Relaxed crystal structures

Sr2GeSe4 (Ama2), relaxed in PBE:
{"group": "Ama2", "cell": {"a": 10.474, "b": 10.743, "c": 7.474}, "sites": [["Sr", "4a", 0, 0, 0], ["Sr", "4b", 0.25, 0.1889, 0.446], ["Ge", "4b", 0.25, 0.2733, 0.9645], ["Se", "4b", 0.25, 0.0751, 0.8141], ["Se", "4b", 0.25, 0.4282, 0.732], ["Se", "8c", 0.0624, 0.278, 0.1472]]}

SrMgGeSe4 (Ama2), relaxed in PBE:
{"group": "Ama2", "cell": {"a": 11.042, "b": 10.812, "c": 6.662}, "sites": [["Sr", "4a", 0, 0, 0], ["Mg", "4b", 0.25, 0.1607, 0.4329], ["Ge", "4b", 0.25, 0.2779, 0.9938], ["Se", "4b", 0.25, 0.0898, 0.8003], ["Se", "4b", 0.25, 0.4388, 0.7528], ["Se", "8c", 0.0786, 0.2624, 0.2147]]}

SrMgSiSe4 (Ama2), relaxed in PBE:
{"group": "Ama2", "cell": {"a": 10.969, "b": 10.707, "c": 6.61}, "sites": [["Sr", "4a", 0, 0, 0], ["Mg", "4b", 0.25, 0.1632, 0.4308], ["Si", "4b", 0.25, 0.2773, 0.9925], ["Se", "4b", 0.25, 0.0959, 0.8025], ["Se", "4b", 0.25, 0.4358, 0.7616], ["Se", "8c", 0.0821, 0.2663, 0.2023]]}

SrMgSiS4 (Ama2), relaxed in PBE:
{"group": "Ama2", "cell": {"a": 10.462, "b": 10.194, "c": 6.318}, "sites": [["Sr", "4a", 0, 0, 0], ["Mg", "4b", 0.25, 0.1642, 0.4375], ["Si", "4b", 0.25, 0.2796, 0.9956], ["S", "4b", 0.25, 0.1029, 0.8077], ["S", "4b", 0.25, 0.4373, 0.7747], ["S", "8c", 0.0868, 0.2676, 0.2023]]}

SrCdSiS4 (Ama2), relaxed in PBE:
{"group": "Ama2", "cell": {"a": 10.473, "b": 10.289, "c": 6.425}, "sites": [["Sr", "4a", 0, 0, 0], ["Cd", "4b", 0.25, 0.163, 0.4423], ["Si", "4b", 0.25, 0.2811, 0.9919], ["S", "4b", 0.25, 0.1014, 0.8157], ["S", "4b", 0.25, 0.4317, 0.7646], ["S", "8c", 0.0851, 0.2726, 0.1916]]}

LiLaSiS4 (Ama2), relaxed in PBE:
{"group": "Ama2", "cell": {"a": 9.988, "b": 9.849, "c": 6.315}, "sites": [["La", "4a", 0, 0, 0], ["Li", "4b", 0.25, 0.1683, 0.4317], ["Si", "4b", 0.25, 0.2791, 0.9866], ["S", "4b", 0.25, 0.0954, 0.8012], ["S", "4b", 0.25, 0.4395, 0.7605], ["S", "8c", 0.0777, 0.2713, 0.1869]]}

Li2SrCl4 (Ama2), relaxed in PBE:
{"group": "Ama2", "cell": {"a": 10.143, "b": 10.05, "c": 6.524}, "sites": [["Sr", "4a", 0, 0, 0], ["Li", "4b", 0.25, 0.1515, 0.4337], ["Li", "4b", 0.25, 0.2842, 1.0056], ["Cl", "4b", 0.25, 0.0885, 0.7829], ["Cl", "4b", 0.25, 0.444, 0.7513], ["Cl", "8c", 0.0755, 0.2532, 0.2454]]}

KLiBeCl4 (Ama2), relaxed in PBE:
{"group": "Ama2", "cell": {"a": 11.073, "b": 10.464, "c": 6.224}, "sites": [["K", "4a", 0, 0, 0], ["Li", "4b", 0.25, 0.1615, 0.4288], ["Be", "4b", 0.25, 0.2827, 1.0013], ["Cl", "4b", 0.25, 0.1273, 0.8014], ["Cl", "4b", 0.25, 0.4406, 0.8126], ["Cl", "8c", 0.1038, 0.2682, 0.2015]]}

Li2BeCl4 (Ama2), relaxed in PBE:
{"group": "Ama2", "cell": {"a": 7.52, "b": 7.481, "c": 10.734}, "sites": [["Li", "4a", 0, 0, 0], ["Li", "4b", 0.25, 0.7389, 0.2538], ["Be", "4b", 0.25, 0.267, 0.256], ["Cl", "4b", 0.25, 0.0281, 0.1405], ["Cl", "4b", 0.25, 0.4713, 0.142], ["Cl", "8c", 0.03, 0.2486, 0.3675]]}

NaLiBeCl4 (Ama2), relaxed in PBE:
{"group": "Ama2", "cell": {"a": 10.208, "b": 9.95, "c": 6.222}, "sites": [["Na", "4a", 0, 0, 0], ["Li", "4b", 0.25, 0.1511, 0.4458], ["Be", "4b", 0.25, 0.2666, 1.009], ["Cl", "4b", 0.25, 0.0981, 0.8174], ["Cl", "4b", 0.25, 0.4255, 0.8081], ["Cl", "8c", 0.0915, 0.2555, 0.2085]]}

CsLiBeCl4 (Ama2), relaxed in PBE:
{"group": "Ama2", "cell": {"a": 12.332, "b": 10.961, "c": 6.282}, "sites": [["Cs", "4a", 0, 0, 0], ["Li", "4b", 0.25, 0.1667, 0.4104], ["Be", "4b", 0.25, 0.2916, 0.9902], ["Cl", "4b", 0.25, 0.1489, 0.7819], ["Cl", "4b", 0.25, 0.4496, 0.8211], ["Cl", "8c", 0.1189, 0.2722, 0.189]]}

Li2BeCl4 (Ama2), relaxed in PBE:
{"group": "Ama2", "cell": {"a": 10.186, "b": 10.127, "c": 6.294}, "sites": [["Li", "4a", 0, 0, 0], ["Li", "4b", 0.25, 0.0809, 0.4166], ["Be", "4b", 0.25, 0.2009, 0.9785], ["Cl", "4b", 0.25, 0.0346, 0.7895], ["Cl", "4b", 0.25, 0.3598, 0.7929], ["Cl", "8c", 0.0905, 0.1849, 0.1755]]}

BaMgSiSe4 (Ama2), relaxed in PBE:
{"group": "Ama2", "cell": {"a": 11.451, "b": 11.006, "c": 6.651}, "sites": [["Ba", "4a", 0, 0, 0], ["Mg", "4b", 0.25, 0.162, 0.4261], ["Si", "4b", 0.25, 0.2797, 0.9928], ["Se", "4b", 0.25, 0.1053, 0.7989], ["Se", "4b", 0.25, 0.438, 0.7709], ["Se", "8c", 0.0898, 0.2666, 0.2026]]}

RbLiBeCl4 (Ama2), relaxed in PBE:
{"group": "Ama2", "cell": {"a": 11.582, "b": 10.705, "c": 6.247}, "sites": [["Rb", "4a", 0, 0, 0], ["Li", "4b", 0.25, 0.1638, 0.4205], ["Be", "4b", 0.25, 0.2868, 0.9967], ["Cl", "4b", 0.25, 0.1375, 0.7929], ["Cl", "4b", 0.25, 0.4447, 0.8167], ["Cl", "8c", 0.1103, 0.2701, 0.1964]]}
